Relaxed crystal structures

Ta4C3N (Pm-3m), relaxed in r2SCAN:
{"group": "Pm-3m", "cell": {"a": 4.445}, "sites": [["Ta", "1a", 0, 0, 0], ["Ta", "3c", 0, 0.5, 0.5], ["C", "3d", 0.5, 0, 0], ["N", "1b", 0.5, 0.5, 0.5]]}

Ta2V2C3 (C2/m), relaxed in r2SCAN:
{"group": "C2/m", "cell": {"a": 10.317, "b": 3.064, "c": 5.201, "beta": 106.11}, "sites": [["Ta", "4i", 0.3832, 0, 0.1426], ["V", "4i", 0.1466, 0, 0.3519], ["C", "2a", 0, 0, 0], ["C", "4i", 0.2475, 0, 0.7471]]}

Ta2V2C3 (R-3m), relaxed in r2SCAN:
{"group": "R-3m", "cell": {"a": 3.05, "c": 29.014}, "sites": [["Ta", "6c", 0, 0, 0.2869], ["V", "6c", 0, 0, 0.1277], ["C", "3a", 0, 0, 0], ["C", "6c", 0, 0, 0.4258]]}

Ta4NbC4 (I4/m), relaxed in r2SCAN:
{"group": "I4/m", "cell": {"a": 6.993, "c": 4.475}, "sites": [["Ta", "8h", 0.1924, 0.3918, 0], ["Nb", "2a", 0, 0, 0], ["C", "8h", 0.0987, 0.6979, 0]]}

HoTaN2 (Pnma), relaxed in r2SCAN:
{"group": "Pnma", "cell": {"a": 5.629, "b": 3.206, "c": 10.962}, "sites": [["Ho", "4c", 0.0889, 0.25, 0.1363], ["Ta", "4c", 0.4192, 0.25, 0.8858], ["N", "4c", 0.1626, 0.25, 0.7578], ["N", "4c", 0.2449, 0.25, 0.4978]]}

HoTaN2 (P63/mmc), relaxed in r2SCAN:
{"group": "P6_3/mmc", "cell": {"a": 3.16, "c": 11.016}, "sites": [["Ho", "2a", 0, 0, 0], ["Ta", "2d", "1/3", "2/3", 0.75], ["N", "4f", "1/3", "2/3", 0.1322]]}

HoTaN2 (R-3m), relaxed in r2SCAN:
{"group": "R-3m", "cell": {"a": 3.222, "c": 16.013}, "sites": [["Ho", "3a", 0, 0, 0], ["Ta", "3b", 0, 0, 0.5], ["N", "6c", 0, 0, 0.2412]]}

HfTa3Ga2 (Fmm2), relaxed in r2SCAN:
{"group": "Fmm2", "cell": {"a": 5.136, "b": 9.044, "c": 8.941}, "sites": [["Hf", "4a", 0, 0, 0], ["Ta", "4a", 0, 0, 0.3143], ["Ta", "8c", 0, 0.1541, 0.6539], ["Ga", "8b", 0.25, 0.25, 0.4025]]}

HfTa3Ga2 (P4/mmm), relaxed in r2SCAN:
{"group": "P4/mmm", "cell": {"a": 3.411, "c": 9.016}, "sites": [["Hf", "1a", 0, 0, 0], ["Ga", "2h", 0.5, 0.5, 0.1812], ["Ta", "2g", 0, 0, 0.3272], ["Ta", "1d", 0.5, 0.5, 0.5]]}
